Relaxed structures: InAs/In0.875Al0.125As0.625P0.375 on InP(001)

Each layer is strained to the substrate's lattice, and an alloy is one quasirandom cell.

A superlattice of the two layers (Al4As39In44P9), relaxed in r2SCAN:
96
Lattice="8.3226 0 0 0 8.3226 0 0 0 37.0133" pbc="T T T"
In 4.198 8.319 0.744
In 8.279 8.286 0.717
In 4.196 4.167 0.78
In 8.281 4.196 0.752
As 2.07 4.169 2.299
As 2.07 8.315 2.272
As 6.247 4.168 2.384
As 6.247 8.316 2.359
In 2.07 2.074 3.876
In 6.249 2.075 3.931
In 2.078 6.248 3.891
In 6.241 6.247 3.944
As 0.014 2.077 5.495
As 4.145 2.077 5.479
As 0.013 6.245 5.498
As 4.145 6.245 5.496
In 0.006 0 7.079
In 4.154 0.004 7.074
In 0.006 4.16 7.075
In 4.154 4.157 7.07
As 2.081 0.001 8.661
As 6.24 0.001 8.652
As 2.081 4.16 8.661
As 6.24 4.16 8.651
In 2.081 2.079 10.24
In 6.242 2.079 10.239
In 2.081 6.243 10.239
In 6.242 6.243 10.238
As 0.003 2.076 11.82
As 4.159 2.076 11.82
As 0.003 6.246 11.822
As 4.159 6.246 11.819
In 0.008 0.001 13.412
In 4.155 0 13.409
In 0.009 4.159 13.395
In 4.154 4.161 13.392
As 2.084 0.003 15.012
As 6.241 0.003 14.98
As 2.084 4.158 14.988
As 6.241 4.157 14.952
In 6.232 2.094 16.547
In 6.244 6.228 16.534
In 2.092 2.092 16.595
In 2.082 6.23 16.584
As 8.297 2.106 18.134
As 4.19 6.216 18.137
As 8.298 6.218 18.136
As 4.188 2.105 18.167
In 8.267 0.002 19.671
In 4.225 8.309 19.691
In 4.212 4.175 19.775
In 8.279 4.161 19.754
P 2.076 4.171 21.163
As 2.076 8.314 21.153
P 6.255 4.17 21.356
As 6.255 8.316 21.362
In 2.083 2.121 22.648
Al 6.248 2.132 22.659
In 2.041 6.204 22.679
Al 6.286 6.192 22.694
As 4.263 2.094 24.104
As 8.228 2.091 24.106
As 4.258 6.23 24.098
P 8.222 6.227 24.084
In 8.29 4.211 25.643
In 8.286 8.269 25.624
In 4.186 4.165 25.696
In 4.189 8.32 25.676
As 2.061 4.18 27.215
As 2.06 8.304 27.21
As 6.257 4.178 27.261
As 6.256 8.306 27.263
In 2.031 2.085 28.786
In 6.289 2.087 28.796
In 2.08 6.237 28.839
In 6.243 6.235 28.846
As 4.17 2.098 30.321
P 8.313 2.099 30.322
P 4.173 6.223 30.321
P 8.313 6.227 30.321
In 8.279 0.001 31.767
In 8.291 4.164 31.836
In 4.213 8.275 31.817
In 4.202 4.209 31.887
P 2.068 4.182 33.272
As 2.068 8.307 33.277
P 6.265 4.178 33.442
As 6.265 8.31 33.458
In 2.084 2.126 34.75
Al 6.248 2.137 34.742
In 2.02 6.201 34.806
Al 6.301 6.189 34.797
As 4.27 2.099 36.197
As 8.221 2.097 36.2
As 4.263 6.226 36.191
P 8.21 6.223 36.22
